Relaxed structures: I4/mcm BaTe2(101) on C2/c SrSiO3(11-1)

2 cells of BaTe2(101) on 1 of SrSiO3(11-1), with [010] along [1-10]; the film is strained by −1.4% and −4.8% in the plane and +2.5% along its normal. The learned potential PET-MAD placed the film on the substrate, for up to three pairs of terminations. DFT then relaxed up to 6 Å on each side of the interface, with the rest of the substrate held and the rest of the film rigid, and the same atoms of each slab alone.

The interface (16 Ba, 72 O, 24 Si, 24 Sr and 32 Te atoms), relaxed in r2SCAN+rVV10:
168
Lattice="7.1017 0 0 -0.0818 10.9422 0 0 0 60.48" pbc="T T F"
O 2.866 5.192 7.359
Si 3.394 6.341 8.288
O 3.139 7.919 8.26
O 5.063 6.262 8.527
Sr 1.751 3.675 8.834
Sr 5.389 8.805 8.887
O 0.516 9.973 9.125
O 6.81 4.489 9.495
Si 6.014 5.825 9.791
O 2.726 5.9 9.81
O 0.778 1.711 10.023
Si 0.359 0.181 10.178
O 6.703 7.186 10.292
O 5.786 0.215 10.412
Sr 1.844 8.245 10.477
Sr 5.508 2.799 10.809
O 5.002 5.372 11.047
O 3.049 3.68 11.127
O 4.089 9.213 11.068
Si 3.348 5.262 11.194
Si 4.751 10.546 11.646
O 0.933 10.626 11.641
O 4.061 0.874 12.208
O 2.963 6.241 12.377
Sr 1.945 1.974 12.56
Sr 5.394 7.397 12.687
O 6.55 2.956 12.912
O 5.778 10.067 12.865
O 0.718 8.472 13.149
Si 0.339 10.011 13.078
O 6.49 5.61 13.938
Si 6.874 4.065 14.009
O 0.755 0.148 14.214
O 1.429 4.017 14.229
Sr 1.819 6.657 14.435
Sr 5.349 1.146 14.533
O 4.256 7.715 14.824
O 3.203 2.249 14.945
O 6.235 3.499 15.444
Si 2.445 3.549 15.471
Si 3.869 8.786 15.936
O 4.216 10.338 15.877
O 3.139 4.88 16.011
O 2.214 8.689 16.129
Sr 1.861 0.386 16.407
Sr 5.371 5.857 16.407
O 1.425 3.025 16.685
O 0.5 6.833 16.803
O 6.525 1.375 16.936
Si 6.872 2.928 16.878
Si 1.194 8.165 17.343
O 4.506 8.214 17.369
O 0.436 9.464 17.869
O 6.485 3.998 17.99
Sr 5.392 10.568 18.281
Sr 1.82 5.056 18.379
O 2.966 0.623 18.6
O 2.211 7.697 18.585
Si 3.867 7.649 18.805
O 4.251 6.104 18.876
O 2.921 3.267 19.635
Si 3.306 1.722 19.706
O 4.962 1.674 19.927
O 4.207 8.748 19.911
Sr 5.352 4.315 20.133
Sr 1.699 9.745 20.231
O 0.688 5.372 20.521
O 6.655 10.849 20.643
O 2.666 1.157 21.142
Si 5.978 1.206 21.168
Si 0.301 6.443 21.634
O 0.648 7.995 21.575
O 6.672 2.537 21.709
O 5.747 6.346 21.827
Sr 1.802 3.514 22.105
Sr 5.312 8.985 22.105
O 4.958 0.682 22.382
O 4.033 4.491 22.5
Si 3.303 0.585 22.575
O 2.874 9.975 22.634
Si 4.727 5.822 23.041
O 0.937 5.872 23.067
O 3.969 7.122 23.566
O 2.916 1.656 23.688
Sr 1.823 8.225 23.978
Sr 5.353 2.713 24.076
O 5.744 5.354 24.282
O 6.417 9.223 24.298
Si 0.298 5.306 24.503
O 0.682 3.761 24.574
O 6.442 0.92 25.345
Si 6.753 10.319 25.404
O 0.64 6.393 25.623
O 1.311 10.288 25.593
Sr 1.792 1.986 25.831
Sr 5.217 7.387 25.95
O 4.196 3.111 26.142
O 3.086 8.509 26.296
O 6.113 9.745 26.842
Si 2.328 9.803 26.825
Si 3.829 4.113 27.32
O 3.095 0.186 27.391
O 4.141 5.68 27.37
O 2.182 3.985 27.537
Sr 5.361 1.149 27.78
Sr 1.693 6.625 27.839
O 1.3 9.274 28.018
O 0.52 2.108 28.262
O 6.393 7.624 28.35
Si 6.765 9.168 28.269
O 4.521 3.453 28.675
Si 1.189 3.471 28.783
O 0.404 4.775 29.233
O 6.431 10.243 29.4
Sr 1.806 0.366 29.716
Sr 5.426 5.825 29.768
O 2.242 3.014 29.997
O 4.181 1.276 30.066
Si 3.907 2.853 30.105
Te 2.622 7.96 30.958
O 4.399 3.911 31.189
Ba 5.183 10.133 31.649
Te 6.555 2.255 32.344
Ba 2.174 4.715 32.348
Te 6.72 7.125 32.711
Te 3.179 1.399 33.364
Te 0.626 0.637 34.29
Te 4.686 6.253 34.482
Ba 1.987 8.379 34.951
Ba 5.499 3.035 35.407
Te 4.654 10.635 35.64
Te 1.11 5.156 35.797
Te 3.05 4.074 37.459
Te 6.56 9.545 37.459
Ba 2.156 0.799 38.052
Ba 5.666 6.27 38.052
Te 6.623 3.009 38.688
Te 3.031 8.48 38.688
Te 4.67 1.887 40.312
Te 1.078 7.358 40.312
Ba 2.031 4.096 40.955
Ba 5.541 9.568 40.955
Te 1.14 0.817 41.548
Te 4.65 6.288 41.548
Te 6.592 5.236 43.212
Te 3 10.707 43.212
Ba 5.699 1.96 43.805
Ba 2.107 7.432 43.805
Te 3.063 4.171 44.441
Te 6.573 9.642 44.441
Te 1.111 3.049 46.066
Te 4.62 8.52 46.066
Ba 5.573 5.258 46.709
Ba 1.981 10.729 46.709
Te 4.682 1.979 47.302
Te 1.09 7.45 47.302
Te 6.595 0.852 48.975
Te 3.003 6.323 48.975
Ba 2.141 3.032 49.625
Ba 5.651 8.503 49.625
Te 6.53 5.171 50.075
Te 2.938 10.642 50.075
Te 4.475 4.309 52.026
Te 0.883 9.78 52.026
Ba 5.186 0.915 52.441
Ba 1.594 6.386 52.441
Te 2.109 2.882 53.131
Te 5.619 8.353 53.131

The strained slab of I4/mcm BaTe2(101) alone (16 Ba and 32 Te atoms), relaxed in r2SCAN+rVV10:
48
Lattice="7.1017 0 0 -0.0818 10.9422 0 0 0 35.84" pbc="T T F"
Te 2.295 8.365 7.15
Te 6.659 2.313 7.599
Ba 5.356 9.898 7.596
Ba 2.265 5.025 8.018
Te 3.571 1.734 8.432
Te 6.724 7.056 8.549
Te 1.041 0.976 9.511
Te 4.583 6.204 10.242
Ba 1.964 8.459 10.641
Ba 5.595 3.024 10.901
Te 4.73 10.65 11.171
Te 1.113 5.197 11.382
Te 3.022 4.055 13.035
Te 6.532 9.526 13.035
Ba 2.129 0.78 13.628
Ba 5.639 6.251 13.628
Te 6.596 2.99 14.264
Te 3.004 8.461 14.264
Te 4.643 1.868 15.889
Te 1.051 7.339 15.889
Ba 2.004 4.077 16.531
Ba 5.513 9.549 16.531
Te 1.113 0.798 17.125
Te 4.622 6.27 17.125
Te 6.565 5.217 18.788
Te 2.973 10.688 18.788
Ba 5.671 1.942 19.382
Ba 2.079 7.413 19.382
Te 3.036 4.152 20.018
Te 6.546 9.623 20.018
Te 1.083 3.03 21.642
Te 4.593 8.501 21.642
Ba 5.546 5.239 22.285
Ba 1.954 10.71 22.285
Te 4.655 1.96 22.878
Te 1.063 7.431 22.878
Te 6.568 0.833 24.552
Te 2.976 6.304 24.552
Ba 2.113 3.013 25.202
Ba 5.623 8.484 25.202
Te 6.502 5.152 25.651
Te 2.911 10.623 25.651
Te 4.447 4.29 27.602
Te 0.856 9.762 27.602
Ba 5.159 0.896 28.018
Ba 1.567 6.367 28.018
Te 2.081 2.863 28.707
Te 5.591 8.335 28.707
